Relaxed point defects in Ga3VO7 (R3m)

Each is one defect in a periodic cell, named by the atoms that it adds and removes. Nearby atoms may have rearranged, and its site needn't be the most stable one. Unless it was free, the lattice is the bulk crystal's, which may come from another functional.

O in place of one Ga atom (Ga17O43V6, charge +2, atomic moments summing to 0.8 μB), loosely relaxed in r2SCAN:
66
Lattice="0 9.3225 2.3137 -8.0735 4.6612 -2.3137 0 -4.6612 9.2547" pbc="T T T"
O -8.063 7.967 -1.206
V -3.872 2.166 -0.55
Ga -5.603 6.272 -0.085
O -5.783 8.049 0.674
O -4.44 4.999 0.822
O -1.432 1.018 0.895
O -7.943 12.236 0.897
O -6.809 5.563 1.144
O -5.243 12.136 1.058
O -4.005 2.247 1.246
O -3.613 9.865 1.221
O -7.91 2.992 1.395
O -1.821 5.549 1.652
V -8.059 4.613 1.769
V -0.133 4.809 1.78
Ga -5.584 1.423 2.306
Ga -6.598 8.419 2.312
Ga -2.534 1.426 2.391
Ga -4.025 3.982 2.394
Ga -7.998 11.049 2.376
Ga -1.311 8.578 2.619
O -5.597 3.201 3.042
O -6.423 10.166 3.009
O -4.095 0.539 3.114
O -2.417 3.199 3.079
O -2.799 7.893 3.395
O -7.978 4.642 3.534
O -0.034 4.718 3.526
O -5.535 7.542 3.557
O -1.505 0.543 3.666
O -3.906 5.342 3.662
V -4.043 6.964 4.063
Ga -7.973 6.412 4.494
Ga -6.504 3.729 4.613
Ga -3.948 -0.534 4.66
Ga -1.575 3.825 4.655
O -8.048 2.814 5.301
O -0.056 2.853 5.294
O -6.496 5.509 5.341
O -2.445 -1.544 5.383
O -1.559 5.611 5.353
O -5.354 2.904 5.821
O -4.021 7.067 5.837
O -6.935 10.183 5.786
O -7.952 7.639 5.913
O -2.665 3.237 6.034
O -3.726 0.68 6.081
V -3.963 2.302 6.532
Ga -5.676 6.313 6.824
Ga -1.495 -0.967 6.876
Ga -8.016 1.799 6.885
Ga -2.572 6.058 6.91
O -1.592 0.919 7.428
O -6.441 0.942 7.609
O -4.259 5.319 7.588
O -5.617 8.065 7.602
O -7.035 5.808 8.112
O -1.591 5.132 8.221
O -2.554 -1.537 8.322
O -4.133 2.524 8.304
V -0.083 4.576 8.726
Ga -4.353 4.261 9.076
Ga -6.445 8.464 9.26
O -2.239 1.735 9.794
O -2.077 2.986 10.042
O -0.053 4.646 10.553

O in place of one Ga atom (Ga17O43V6, charge -4, atomic moments summing to 0.9 μB), loosely relaxed in r2SCAN:
66
Lattice="0 9.3225 2.3137 -8.0735 4.6612 -2.3137 0 -4.6612 9.2547" pbc="T T T"
O -5.407 3.196 -0.982
V -4.035 2.349 -0.495
Ga -5.454 6.21 0.022
O -5.64 8.048 0.615
O -8.018 12.159 0.651
O -1.489 0.923 0.808
O -4.327 4.825 0.842
O -7.848 3.183 1.061
O -0.031 3.16 1.19
O -1.473 5.495 1.25
O -6.824 5.771 1.231
O -4.011 2.262 1.294
O -4.185 10.101 1.291
V -8.026 4.711 1.722
V -0.088 4.782 1.699
O -3.925 6.656 1.893
Ga -8.045 11.07 2.216
Ga -5.594 1.325 2.314
Ga -2.504 1.393 2.322
Ga -6.525 8.433 2.252
Ga -1.503 8.467 2.348
Ga -4.049 3.972 2.509
O -4.042 0.509 3.044
O -8.064 7.517 3.018
O -6.497 10.224 3.018
O -5.602 3.061 3.129
O -2.409 3.171 3.069
O -7.869 4.527 3.443
O -0.003 4.683 3.536
V -3.997 6.876 3.563
O -1.473 0.706 3.711
O -5.455 7.816 3.659
O -2.542 7.827 3.76
O -4.062 5.148 3.943
Ga -1.491 3.807 4.613
Ga -6.492 3.739 4.671
O -2.418 -1.452 5.276
O -8.049 2.826 5.322
O -6.553 5.524 5.341
O -1.508 5.59 5.319
O -4.046 0.732 5.837
O -4.066 6.976 5.807
O -2.665 3.2 5.929
O -6.775 9.937 5.872
O -5.365 3.078 6.006
V -3.95 2.27 6.509
Ga -1.499 -0.89 6.835
Ga -5.513 6.136 6.837
Ga -2.61 6.116 6.78
Ga -4.004 8.662 6.843
Ga -0.032 1.715 6.88
Ga -8.006 1.781 6.938
O -1.609 0.878 7.22
O -6.437 0.944 7.723
O -4.03 5.169 7.68
O -5.549 7.902 7.699
O -1.334 5.522 8.029
O -2.633 -1.642 8.137
O -6.794 5.608 8.078
O -0.064 3.011 8.221
O -7.937 9.417 8.231
O -3.992 2.318 8.278
V -0.154 4.591 8.755
Ga -3.878 4.059 9.249
Ga -6.497 8.498 9.214
O -2.158 3.817 9.904

O in place of one V atom (Ga18O43V5, charge -1), loosely relaxed in r2SCAN:
66
Lattice="0 9.3225 2.3137 -8.0735 4.6612 -2.3137 0 -4.6612 9.2547" pbc="T T T"
O -5.371 3.205 -0.977
V -4.033 2.31 -0.5
Ga -5.697 6.032 0.055
O -1.754 0.983 0.503
O -4.108 5.171 0.819
O -5.752 7.809 0.796
O -8.057 12.183 0.753
O -6.634 4.797 1.202
O -3.991 2.342 1.311
O -0.165 3.071 1.322
O -4.281 10.031 1.332
O -1.422 5.519 1.359
V -0.06 4.663 1.845
Ga -2.382 1.431 2.299
Ga -1.53 8.455 2.287
O -0.69 0.469 2.436
Ga -5.466 1.445 2.369
Ga -4.026 4.037 2.372
Ga -6.597 8.526 2.368
O -3.861 0.501 3.074
O -2.398 3.176 3.137
O -6.545 10.327 3.147
O -5.513 3.154 3.199
O -0.012 4.736 3.637
O -4.015 5.403 3.635
O -2.611 7.756 3.635
O -5.346 7.879 3.591
O 0 -0.034 3.666
O -0.244 -1.429 3.782
V -4.021 7.006 4.14
Ga -6.623 3.869 4.593
Ga -4.073 -0.561 4.657
Ga -1.512 3.853 4.706
Ga -0.01 6.571 4.702
O -2.54 -1.379 5.417
O -8.056 2.792 5.383
O -0.011 2.894 5.402
O -6.454 5.673 5.394
O -1.566 5.655 5.42
O -4.189 0.86 5.848
O -4.04 7.008 5.93
O -6.503 9.875 5.942
O -0.014 0.039 6.04
O -2.704 3.198 5.98
O -5.454 3.296 6
V -8.014 9.289 6.415
V -4.116 2.416 6.465
Ga -1.457 -0.836 6.893
Ga -0.045 1.692 6.917
Ga -5.55 6.099 6.969
Ga -2.518 6.177 7.002
O -6.528 0.953 7.648
O -1.696 0.918 7.74
O -5.616 7.871 7.739
O -4.016 5.192 7.753
O -2.668 -1.632 8.135
O -0.139 3.051 8.228
O -6.715 5.363 8.234
O -1.211 5.573 8.18
O -4.148 2.322 8.267
Ga -0.046 -2.9 9.232
Ga -2.606 1.458 9.28
Ga -4.15 4.045 9.293
Ga -6.554 8.468 9.28
O -2.545 3.256 10.019
O -0.003 4.615 10.52

O in place of one V atom (Ga18O43V5, charge -3), loosely relaxed in r2SCAN:
66
Lattice="0 9.3225 2.3137 -8.0735 4.6612 -2.3137 0 -4.6612 9.2547" pbc="T T T"
O -5.269 3.008 -1.166
O -7.871 7.848 -1.127
V -3.85 2.389 -0.519
V -8.04 9.378 -0.479
Ga -5.629 6.212 0.083
O -5.445 8.161 0.628
O -1.452 0.922 0.842
O -4.105 5.166 0.756
O -8.061 12.166 0.818
O -3.484 10.199 1.163
O -3.975 2.301 1.261
O -8.004 9.208 1.295
O -1.475 5.354 1.424
O -6.858 6.176 1.388
Ga -6.695 7.864 2.079
Ga -5.606 1.508 2.286
Ga -3.98 4.05 2.308
Ga -1.473 8.468 2.34
Ga -2.505 1.32 2.375
O -4.159 0.55 3.068
O -2.409 3.135 3.063
O -5.538 3.259 3.072
O -6.5 10.445 3.063
O -0.525 -0.341 3.525
O -3.947 5.481 3.515
O -5.495 7.815 3.554
O -2.775 7.955 3.554
O -1.822 0.265 3.778
V -4.092 7.054 4.078
Ga -3.9 -0.546 4.625
Ga -6.633 3.793 4.55
Ga -1.542 3.753 4.643
Ga -8.036 6.317 4.621
Ga -0.01 6.443 4.729
O -1.638 5.524 5.264
O -6.334 5.581 5.354
O -0.14 2.946 5.581
O -2.637 -1.575 5.676
O -2.91 3.227 5.793
O -3.994 0.751 5.946
O -3.951 7.075 5.871
O -6.809 10.176 5.885
O -0.005 -0.006 6.045
O -5.623 2.997 5.952
O -7.854 7.626 6.009
O -0.634 7.571 6.133
V -4.155 2.339 6.446
V -8.068 9.228 6.425
Ga -1.451 -0.821 6.943
Ga -5.518 6.185 6.934
Ga -2.421 6.195 6.893
Ga -7.986 1.743 6.954
O -4.026 5.202 7.607
O -5.572 7.983 7.632
O -0.054 -1.965 7.663
O -6.44 0.857 7.703
O -1.581 0.991 7.759
O -1.441 5.134 8.089
O -4.002 2.345 8.222
O -6.802 5.712 8.222
O -8.059 9.28 8.239
O -2.543 -1.262 8.47
Ga -3.869 4.166 9.196
Ga -6.511 8.406 9.246
Ga -2.546 1.405 9.294
O -2.375 3.189 10.013

O in place of one V atom (Ga18O43V5, charge -2, atomic moments summing to 0.9 μB), loosely relaxed in r2SCAN:
66
Lattice="0 9.3225 2.3137 -8.0735 4.6612 -2.3137 0 -4.6612 9.2547" pbc="T T T"
O -5.399 2.916 -1.092
O -7.88 7.809 -1.089
V -3.928 2.351 -0.511
Ga -5.647 6.165 0.077
O -5.521 8.105 0.619
O -4.118 5.147 0.744
O -1.483 0.945 0.814
O -3.583 10.138 1.227
O -3.951 2.326 1.288
O -8.027 9.23 1.328
O -1.518 5.29 1.416
O -6.83 6.09 1.434
V -0.007 4.688 1.849
Ga -6.728 7.802 2.093
Ga -5.552 1.488 2.34
Ga -3.993 4.076 2.322
Ga -1.514 8.464 2.337
Ga -2.489 1.41 2.355
Ga -7.976 11.079 2.388
O -0.432 -0.241 3.101
O -4.054 0.525 3.092
O -2.418 3.165 3.126
O -5.529 3.253 3.088
O -0.026 7.484 3.125
O -6.472 10.39 3.141
O -3.893 5.481 3.543
O -5.498 7.773 3.544
O -2.761 7.971 3.617
O -0.174 -1.414 3.701
O -1.507 0.377 3.681
V -4.088 7.053 4.096
Ga -6.648 3.773 4.549
Ga -8.056 6.306 4.618
Ga -3.988 -0.577 4.659
Ga -1.554 3.857 4.694
O -6.385 5.53 5.377
O -1.554 5.676 5.357
O -2.542 -1.547 5.486
O -0.183 2.926 5.568
O -3.787 0.814 5.873
O -5.608 2.911 5.914
O -2.932 3.443 5.875
O -4.044 7.026 5.889
O -6.757 10.177 5.95
O -0.015 -0.011 6.008
O -7.832 7.641 5.989
V -4.105 2.372 6.422
V -8.055 9.234 6.431
Ga -1.472 -0.821 6.894
Ga -8.001 1.741 6.94
Ga -2.547 6.084 6.946
Ga -5.591 6.165 6.946
O -0.079 -1.943 7.669
O -6.466 0.832 7.711
O -4.104 5.206 7.69
O -5.581 7.974 7.696
O -1.571 0.97 7.772
O -1.444 5.145 8.13
O -4.02 2.329 8.2
O -6.874 5.714 8.226
O -2.685 -1.293 8.292
Ga -3.931 4.112 9.242
Ga -2.564 1.387 9.285
Ga -6.558 8.39 9.281
O -2.418 3.157 10.032
O -0.014 4.602 10.554

Ga in place of one O atom (Ga19O41V6, charge +1), loosely relaxed in r2SCAN:
66
Lattice="0 9.3225 2.3137 -8.0735 4.6612 -2.3137 0 -4.6612 9.2547" pbc="T T T"
O -5.442 3.079 -1.009
V -4.026 2.307 -0.528
Ga -5.418 6.076 0.016
O -5.542 7.86 0.74
O -1.564 0.981 0.772
O -3.902 5.133 0.807
O -0.337 3.29 1.101
O -4.046 2.282 1.282
O -6.494 5.315 1.347
O -3.938 10.03 1.288
V -0.298 4.854 1.67
V -7.984 4.657 1.785
Ga -6.586 8.471 2.185
Ga -5.53 1.342 2.287
Ga -2.503 1.487 2.349
Ga -4.198 3.983 2.296
Ga -1.514 8.612 2.329
Ga -8.014 11.066 2.298
Ga -2.314 5.973 2.731
O -3.98 0.42 3.031
O -8.054 7.483 3.021
O -6.452 10.242 2.986
O -5.609 3.109 3.14
O -2.528 3.284 3.084
O -0.061 7.546 3.073
O -0.003 4.66 3.548
O -4.085 5.507 3.492
O -2.797 7.734 3.519
O -0.012 -1.596 3.603
O -1.226 0.902 3.567
O -7.999 4.63 3.567
O -5.595 7.927 3.717
V -4.266 7.086 4.209
Ga -1.475 3.751 4.626
Ga -8 6.397 4.582
Ga -4.004 -0.578 4.676
Ga -6.529 3.75 4.673
O -2.428 -1.458 5.337
O -8.054 2.791 5.317
O -6.363 5.6 5.289
O -1.621 5.616 5.253
O -6.727 9.998 5.834
O -3.981 0.828 5.868
O -4.059 6.979 5.947
O -2.688 3.272 5.951
O -8.063 7.635 5.986
O -5.462 3.139 6.082
V -4.007 2.38 6.483
Ga -1.48 -0.91 6.891
Ga -2.539 6.069 6.905
Ga -8.028 1.82 6.956
Ga -5.591 6.121 6.998
O -1.518 0.886 7.569
O -4.092 5.165 7.721
O -5.578 7.931 7.73
O -6.502 0.948 7.751
O -7.054 5.713 8.056
O -2.693 -1.504 8.191
O -1.422 5.307 8.169
O -8.047 9.375 8.235
O -3.901 2.266 8.265
V -0.015 4.589 8.744
Ga -2.197 1.294 9.309
Ga -3.944 4.014 9.257
Ga -6.565 8.48 9.271
O -2.381 3.18 10.078

Ga in place of one O atom (Ga19O41V6, charge +3), loosely relaxed in r2SCAN:
66
Lattice="0 9.3225 2.3137 -8.0735 4.6612 -2.3137 0 -4.6612 9.2547" pbc="T T T"
O -5.427 3.063 -1.069
V -4.098 2.208 -0.529
V -7.162 8.919 -0.211
Ga -5.565 6.137 -0.077
O -4.1 5.159 0.502
O -1.651 1.025 0.665
O -6.085 7.874 0.718
O -8.017 12.272 0.763
O -0.092 3.411 1.056
O -4.139 9.915 1.209
O -4.129 2.449 1.311
O -7.974 2.98 1.412
O -6.397 5.266 1.461
V -7.985 4.601 1.82
Ga -1.853 4.706 2.004
Ga -4.749 4.304 2.055
Ga -5.559 1.484 2.338
Ga -2.535 1.478 2.299
Ga -8.032 11.14 2.26
Ga -1.435 8.529 2.373
Ga -6.532 8.429 2.564
O -2.152 3.183 3.045
O -6.451 10.224 2.976
O -4.03 0.598 3.109
O -5.707 3.206 3.202
O -3.624 5.304 3.251
O -1.13 0.746 3.36
O -0.185 4.849 3.35
O -5.227 7.518 3.38
O -2.545 7.864 3.722
V -3.836 6.865 4.022
Ga -4.03 -0.502 4.646
Ga -6.643 3.77 4.733
Ga -1.524 3.769 4.737
O -2.432 -1.35 5.283
O -6.497 5.576 5.349
O -1.526 5.593 5.339
O -0.001 2.91 5.466
O -6.93 10.09 5.679
O -4.025 7.015 5.774
O -0.075 0.068 5.894
O -2.796 3.123 5.867
O -4.127 0.729 6.09
O -5.578 3.088 6.105
V -4.125 2.356 6.535
Ga -5.52 6.207 6.845
Ga -1.605 -0.842 6.925
Ga -2.471 6.21 6.864
Ga -0.034 1.724 6.994
O -4 5.271 7.513
O -0.104 -1.839 7.602
O -5.619 7.986 7.584
O -1.617 0.909 7.727
O -6.603 0.984 7.734
O -2.753 -1.69 8.12
O -8.018 9.404 8.205
O -4.015 2.558 8.336
O -1.654 5.243 8.322
O -6.548 5.602 8.32
O -0.017 2.996 8.359
V -0.086 4.614 8.75
Ga -3.372 4.35 9.016
Ga -0.06 -2.832 9.208
Ga -6.499 8.52 9.209
Ga -2.436 1.422 9.356
O -2.283 3.201 10.081

Ga in place of one O atom (Ga19O41V6, charge +5), loosely relaxed in r2SCAN:
66
Lattice="0 9.3225 2.3137 -8.0735 4.6612 -2.3137 0 -4.6612 9.2547" pbc="T T T"
O -5.284 3.209 -1.006
V -4.05 2.159 -0.588
V -7.446 8.823 -0.278
Ga -5.503 6.121 -0.077
O -6.181 7.908 0.59
O -1.575 0.722 0.689
O -3.95 5.24 0.731
O -7.918 12.14 0.711
O -0.336 3.164 1.114
O -4.217 9.895 1.099
O -3.969 2.268 1.26
O -6.471 5.403 1.394
V -8.009 4.899 1.804
Ga -2.569 1.256 2.137
Ga -4.277 4.064 2.173
Ga -5.532 1.412 2.319
Ga -1.355 8.32 2.294
Ga -6.631 8.575 2.407
Ga -7.939 11.294 2.362
O -5.714 3.187 2.975
O -6.473 10.366 2.969
O -4.003 0.553 3.132
O -2.569 3.663 3.054
O -7.904 7.4 3.111
O -2.5 7.202 3.374
O -5.157 8.201 3.412
O -0.217 -1.237 3.453
O -1.258 1.319 3.506
O -0.267 4.659 3.512
O -4.293 5.418 3.621
Ga -2.205 5.329 3.768
V -4.139 7.062 4.046
Ga -1.405 2.922 4.442
Ga -6.551 3.761 4.587
Ga -4.02 -0.523 4.702
Ga -8.011 6.34 4.735
O -2.422 -1.358 5.334
O -8.049 2.791 5.268
O -6.406 5.578 5.31
O -1.468 5.776 5.403
O -6.931 10.103 5.669
O -5.379 3.079 5.847
O -2.574 3.153 5.835
O -4.017 7.152 5.762
O -0.03 0.041 5.869
O -3.953 0.772 6.063
V -3.986 2.403 6.435
Ga -1.514 -0.936 6.945
Ga -5.588 6.147 6.924
Ga -2.487 6.24 6.9
O -4.022 5.243 7.443
O -6.514 0.974 7.694
O -5.569 7.917 7.663
O -1.505 0.803 7.798
O -2.616 -1.853 8.141
O -6.88 5.464 8.118
O -7.973 9.334 8.181
O -4.01 2.531 8.276
O -0.006 3.019 8.307
O -1.685 5.253 8.345
V -0.09 4.622 8.725
Ga -3.358 4.345 8.973
Ga -2.547 1.485 9.135
Ga -0.023 -2.928 9.166
Ga -6.444 8.5 9.239
O -2.227 3.118 9.986

Ga in place of one O atom (Ga19O41V6, charge -1, atomic moments summing to 1.8 μB), loosely relaxed in r2SCAN:
66
Lattice="0 9.3225 2.3137 -8.0735 4.6612 -2.3137 0 -4.6612 9.2547" pbc="T T T"
O -5.198 3.056 -1.373
O -7.977 7.744 -0.958
V -3.924 2.31 -0.563
Ga -5.654 6.104 0.133
O -4.07 5.132 0.667
O -5.643 7.938 0.768
O -8.065 12.197 0.762
O -1.507 0.903 0.873
O -3.949 2.346 1.224
O -1.42 5.377 1.208
O -3.87 9.998 1.367
O -6.67 5.49 1.566
V -0.009 4.695 1.798
Ga -5.404 1.431 2.194
Ga -3.962 4.094 2.25
V -8.072 4.693 2.215
Ga -6.557 8.544 2.308
Ga -1.523 8.492 2.312
Ga -2.372 1.433 2.466
O -6.418 10.356 2.926
O -3.963 0.488 3.015
O -2.395 3.278 3.029
O -5.438 3.199 3.051
O -8.067 7.74 3.102
Ga -8.054 2.306 3.29
O -4.079 5.487 3.489
O -0.036 4.767 3.575
O -5.342 7.969 3.613
O -2.596 7.785 3.662
O -0.066 -1.711 3.791
O -1.43 0.86 3.962
V -4.031 7.041 4.111
Ga -6.472 3.924 4.536
Ga -1.536 3.832 4.628
Ga -0.05 6.487 4.646
O -6.472 5.64 5.291
O -1.67 5.602 5.344
O -2.67 -1.495 5.44
O -8.009 2.856 5.409
O -6.726 10.247 5.72
O -4.257 0.749 5.879
O -2.744 3.114 5.863
O -5.45 3.216 5.949
O -4.092 6.97 5.911
V -4.112 2.335 6.435
V -7.808 8.963 6.448
Ga -0.077 1.608 6.674
Ga -1.557 -0.782 6.879
Ga -5.606 6.135 6.888
Ga -4.097 8.754 6.892
Ga -8.064 1.757 6.982
Ga -2.562 6.027 6.99
O -5.919 8.055 7.413
O -1.777 0.932 7.577
O -4.092 5.19 7.737
O -6.517 0.886 7.788
O -4.112 2.363 8.229
O -0.188 2.821 8.178
O -1.168 5.512 8.161
O -6.726 5.555 8.232
O -2.468 -1.636 8.284
Ga -2.569 1.463 9.205
Ga -4.06 4.064 9.277
Ga -6.587 8.489 9.25
O -2.485 3.206 10.021
O -0.029 4.694 10.556

Ga in place of one O atom (Ga19O41V6, charge +2, atomic moments summing to 0.9 μB), loosely relaxed in r2SCAN:
66
Lattice="0 9.3225 2.3137 -8.0735 4.6612 -2.3137 0 -4.6612 9.2547" pbc="T T T"
O -5.426 3.015 -1.094
V -4.082 2.194 -0.541
V -6.916 8.913 -0.339
Ga -5.525 6.099 -0.028
O -4.04 5.146 0.551
O -1.647 1.008 0.667
O -5.951 7.812 0.768
O -8.043 12.261 0.766
O -0.137 3.282 1.184
O -4.098 9.903 1.195
O -4.131 2.404 1.286
O -8.038 3.001 1.351
O -6.364 5.186 1.469
Ga -1.489 4.518 1.833
V -7.977 4.603 1.803
Ga -4.626 4.249 2.11
Ga -8.039 11.086 2.23
Ga -5.564 1.442 2.32
Ga -2.524 1.479 2.295
Ga -1.459 8.516 2.386
Ga -6.643 8.433 2.465
O -2.296 3.261 2.995
O -6.471 10.226 2.992
O -4.018 0.596 3.109
O -5.658 3.158 3.225
O -1.108 0.833 3.387
O -0.052 4.736 3.381
O -3.862 5.393 3.384
O -5.396 7.7 3.562
O -2.656 7.893 3.658
V -3.981 6.956 4.047
Ga -4.003 -0.488 4.657
Ga -6.611 3.762 4.733
Ga -1.563 3.802 4.672
O -2.429 -1.364 5.312
O -6.465 5.587 5.304
O -1.536 5.597 5.326
O -0.088 2.882 5.441
O -6.959 10.14 5.707
O -2.908 3.264 5.807
O -4.022 7.051 5.827
O -0.052 0.036 5.884
O -4.084 0.806 6.037
O -8.014 7.674 6.013
O -5.665 3.118 6.23
V -4.146 2.41 6.536
Ga -5.552 6.263 6.843
Ga -1.576 -0.845 6.934
Ga -2.508 6.195 6.85
Ga -0.016 1.721 6.968
O -0.087 -1.838 7.619
O -4.065 5.286 7.563
O -5.601 8.039 7.609
O -1.586 0.913 7.726
O -6.565 0.944 7.761
O -2.741 -1.666 8.14
O -6.785 5.729 8.149
O -8.022 9.409 8.211
O -3.964 2.533 8.321
O -1.676 5.201 8.285
V -0.092 4.614 8.754
Ga -3.356 4.307 9.01
Ga -0.029 -2.828 9.243
Ga -6.524 8.501 9.222
Ga -2.359 1.365 9.424
O -2.234 3.178 10.061

Ga in place of one O atom (Ga19O41V6, charge +4, atomic moments summing to 0.8 μB), loosely relaxed in r2SCAN:
66
Lattice="0 9.3225 2.3137 -8.0735 4.6612 -2.3137 0 -4.6612 9.2547" pbc="T T T"
O -5.408 3.114 -1.049
V -4.101 2.217 -0.52
V -7.255 8.927 -0.248
Ga -5.532 6.134 -0.06
O -3.959 5.157 0.55
O -1.66 1.02 0.665
O -6.171 7.874 0.679
O -8.001 12.281 0.776
O -0.296 3.501 1.028
O -4.169 9.913 1.232
O -4.128 2.454 1.322
O -7.928 2.967 1.431
O -6.31 5.235 1.447
V -7.935 4.589 1.812
Ga -4.732 4.274 2.077
Ga -1.936 4.61 2.087
Ga -2.534 1.414 2.315
Ga -5.567 1.476 2.336
Ga -8.032 11.139 2.267
Ga -1.412 8.534 2.383
Ga -6.477 8.414 2.544
O -6.452 10.208 2.952
O -4.044 0.566 3.099
O -2.172 3.099 3.113
O -8.035 7.572 3.139
O -5.686 3.192 3.233
O -3.505 5.29 3.194
O -1.073 0.708 3.328
O -0.291 4.901 3.283
O -5.158 7.469 3.306
O -2.507 7.88 3.763
V -3.781 6.857 4.017
Ga -4.039 -0.506 4.654
Ga -6.651 3.779 4.731
Ga -1.507 3.758 4.782
O -2.437 -1.348 5.278
O -6.48 5.591 5.331
O -1.516 5.589 5.36
O -6.955 10.079 5.652
O -4.025 6.996 5.753
O -0.064 0.069 5.882
O -2.791 3.138 5.913
O -4.14 0.757 6.076
O -5.596 3.127 6.126
V -4.15 2.378 6.525
Ga -5.527 6.211 6.845
Ga -1.599 -0.864 6.916
Ga -2.476 6.207 6.876
Ga -0.001 1.734 6.983
O -4.015 5.281 7.524
O -0.1 -1.841 7.602
O -5.623 7.984 7.589
O -1.58 0.891 7.73
O -6.6 1.023 7.748
O -2.749 -1.703 8.119
O -8.012 9.413 8.213
O -4.026 2.565 8.349
O -6.605 5.586 8.282
O -0.066 2.996 8.36
O -1.677 5.252 8.36
V -0.096 4.616 8.756
Ga -3.382 4.395 9.042
Ga -0.08 -2.808 9.22
Ga -2.497 1.547 9.189
Ga -6.495 8.54 9.217
O -2.295 3.181 10.112

Ga in place of one O atom (Ga19O41V6, charge -2, atomic moments summing to 0.9 μB), loosely relaxed in r2SCAN:
66
Lattice="0 9.3225 2.3137 -8.0735 4.6612 -2.3137 0 -4.6612 9.2547" pbc="T T T"
O -7.947 7.733 -0.943
V -3.802 2.33 -0.635
Ga -5.672 6.1 0.135
O -4.087 5.158 0.679
O -5.657 7.952 0.748
O -1.477 0.888 0.915
O -8.043 12.203 0.868
O -3.901 2.37 1.13
O -1.47 5.319 1.224
O -3.819 10.002 1.343
O -6.803 5.482 1.462
V -0.029 4.686 1.809
Ga -5.441 1.483 2.17
Ga -3.883 4.048 2.211
V -8.068 4.636 2.306
Ga -6.55 8.542 2.291
Ga -1.516 8.477 2.344
Ga -2.334 1.348 2.532
O -4.015 0.461 2.915
O -6.411 10.34 2.917
O -5.337 3.177 2.991
O -2.354 3.202 3.055
O -8.041 7.715 3.058
O -3.998 5.419 3.489
O -5.32 7.865 3.519
O -0.06 4.791 3.582
O -2.566 7.761 3.693
O -0.028 -1.79 3.98
O -1.548 0.683 4.06
V -4.011 6.986 4.085
Ga -6.431 4.018 4.455
Ga -1.52 3.846 4.64
Ga -0.046 6.502 4.753
O -1.674 5.608 5.393
O -6.55 5.694 5.351
O -7.641 2.665 5.475
O -4.336 0.905 5.727
O -6.771 10.261 5.709
O -5.174 3.517 5.811
Ga -0.043 -2.295 5.914
O -4.155 6.931 5.852
O -2.567 3.068 5.963
V -4.059 2.431 6.401
V -7.837 8.986 6.449
Ga -1.755 -0.624 6.628
Ga -0.104 1.599 6.677
Ga -4.246 8.81 6.823
Ga -5.621 6.122 6.898
Ga -8.016 1.715 7
Ga -2.585 6.068 7.03
O -5.985 8.068 7.387
O -1.862 0.974 7.589
O -2.974 7.826 7.746
O -5.1 -1.577 7.825
O -6.492 0.841 7.796
O -4.109 5.2 7.753
O -0.268 2.878 8.132
O -2.33 -1.64 8.181
O -4.16 2.391 8.203
O -6.777 5.604 8.251
O -1.242 5.561 8.261
Ga -2.595 1.471 9.215
Ga -4.063 4.06 9.278
Ga -6.579 8.44 9.283
O -2.506 3.179 10.052
O -0.052 4.602 10.592

Ga in place of one V atom (Ga19O42V5, charge -2), loosely relaxed in r2SCAN:
66
Lattice="0 9.3225 2.3137 -8.0735 4.6612 -2.3137 0 -4.6612 9.2547" pbc="T T T"
O -5.301 3.14 -1.105
O -8.022 7.803 -1.088
V -3.939 2.361 -0.517
V -8.029 9.374 -0.511
Ga -5.607 6.108 0.082
O -3.999 5.17 0.723
O -5.587 7.975 0.713
O -1.536 0.9 0.792
O -8.042 12.184 0.777
O -3.866 10.107 1.238
O -4.04 2.319 1.258
O -1.304 5.545 1.267
O -6.611 5.566 1.466
Ga -5.6 1.454 2.247
Ga -4.069 4.085 2.279
Ga -6.575 8.407 2.274
Ga -1.489 8.448 2.307
Ga -2.501 1.421 2.396
O -4.113 0.478 2.988
O -2.452 3.29 2.972
O -6.445 10.213 2.962
O -5.56 3.183 3.086
O -2.681 7.763 3.542
O -8.067 4.657 3.636
O -0.014 4.653 3.575
O -4.077 5.384 3.615
O -5.441 7.758 3.602
O -0.094 -1.8 3.829
O -1.624 0.818 3.852
Ga -0.047 -0.02 4.033
V -4.051 6.981 4.105
Ga -3.977 -0.534 4.589
Ga -1.548 3.741 4.575
Ga -6.588 3.797 4.566
Ga -8.069 6.37 4.564
Ga -0.012 6.444 4.702
O -8.068 2.771 5.336
O -1.643 5.526 5.296
O -0.027 2.923 5.417
O -6.472 5.58 5.381
O -2.556 -1.482 5.479
O -2.745 3.098 5.847
O -6.761 10.064 5.829
O -4.15 0.744 5.925
O -5.494 3.142 5.95
O -4.001 7.021 5.891
V -4.108 2.339 6.437
Ga -1.472 -0.86 6.903
Ga -8.062 1.753 6.934
Ga -5.527 6.143 6.923
Ga -2.458 6.145 6.894
O -4.017 5.166 7.624
O -5.62 7.94 7.625
O -6.502 0.906 7.705
O -1.613 0.935 7.654
O -4.052 2.34 8.226
O -1.421 5.338 8.207
O -8.064 9.31 8.22
O -2.537 -1.473 8.34
O -0.001 2.99 8.263
O -6.628 5.528 8.302
V -0.017 4.595 8.732
Ga -2.515 1.462 9.226
Ga -4.009 4.108 9.209
Ga -6.525 8.452 9.235
O -2.438 3.249 9.977
